Relaxed crystal structures

KBaPt2P2 (P-3m1), relaxed in r2SCAN:
{"group": "P-3m1", "cell": {"a": 4.053, "c": 10.156}, "sites": [["Ba", "1a", 0, 0, 0], ["K", "1b", 0, 0, 0.5], ["Pt", "2d", "1/3", "2/3", 0.2449], ["P", "2d", "1/3", "2/3", 0.757]]}

CsPt6P2 (I4/mmm), relaxed in r2SCAN:
{"group": "I4/mmm", "cell": {"a": 3.906, "c": 22.932}, "sites": [["Cs", "2a", 0, 0, 0], ["Pt", "8g", 0, 0.5, 0.1586], ["Pt", "4e", 0, 0, 0.2525], ["P", "4e", 0, 0, 0.3987]]}

CsRhPt3P2 (P4/nmm), relaxed in r2SCAN:
{"group": "P4/nmm", "origin": 1, "cell": {"a": 3.913, "c": 18.709}, "sites": [["Rh", "2a", 0, 0, 0], ["P", "2c", 0, 0.5, 0.0671], ["Cs", "2c", 0, 0.5, 0.8025], ["P", "2c", 0, 0.5, 0.3183], ["Pt", "4f", 0, 0, 0.3883], ["Pt", "2c", 0, 0.5, 0.4969]]}

CsRuPt3P2 (P4/nmm), relaxed in r2SCAN:
{"group": "P4/nmm", "origin": 1, "cell": {"a": 3.954, "c": 18.47}, "sites": [["Ru", "2a", 0, 0, 0], ["P", "2c", 0, 0.5, 0.0622], ["Cs", "2c", 0, 0.5, 0.8048], ["P", "2c", 0, 0.5, 0.3184], ["Pt", "4f", 0, 0, 0.3881], ["Pt", "2c", 0, 0.5, 0.4972]]}

CsRuPt3P2 (P4/nmm), relaxed in PBEsol:
{"group": "P4/nmm", "origin": 1, "cell": {"a": 3.93, "c": 18.081}, "sites": [["Ru", "2a", 0, 0, 0], ["P", "2c", 0, 0.5, 0.0643], ["Cs", "2c", 0, 0.5, 0.8054], ["P", "2c", 0, 0.5, 0.3149], ["Pt", "4f", 0, 0, 0.3869], ["Pt", "2c", 0, 0.5, 0.4974]]}

CsRuPt3P2 (I4/mmm), relaxed in r2SCAN:
{"group": "I4/mmm", "cell": {"a": 3.973, "c": 36.64}, "sites": [["Pt", "2a", 0, 0, 0], ["Pt", "2b", 0, 0, 0.5], ["Pt", "8g", 0, 0.5, 0.0559], ["P", "4e", 0, 0, 0.0903], ["Cs", "4e", 0, 0, 0.3477], ["P", "4e", 0, 0, 0.2189], ["Ru", "4d", 0, 0.5, 0.25]]}

CsRuPt3P2 (Amm2), relaxed in r2SCAN:
{"group": "Amm2", "cell": {"a": 3.817, "b": 4.055, "c": 18.633}, "sites": [["Cs", "2a", 0, 0, 0], ["Pt", "2b", 0.5, 0, 0.1918], ["Pt", "2b", 0.5, 0, 0.813], ["Ru", "2a", 0, 0, 0.305], ["Pt", "2a", 0, 0, 0.7008], ["P", "2b", 0.5, 0, 0.3755], ["P", "2b", 0.5, 0, 0.6278]]}
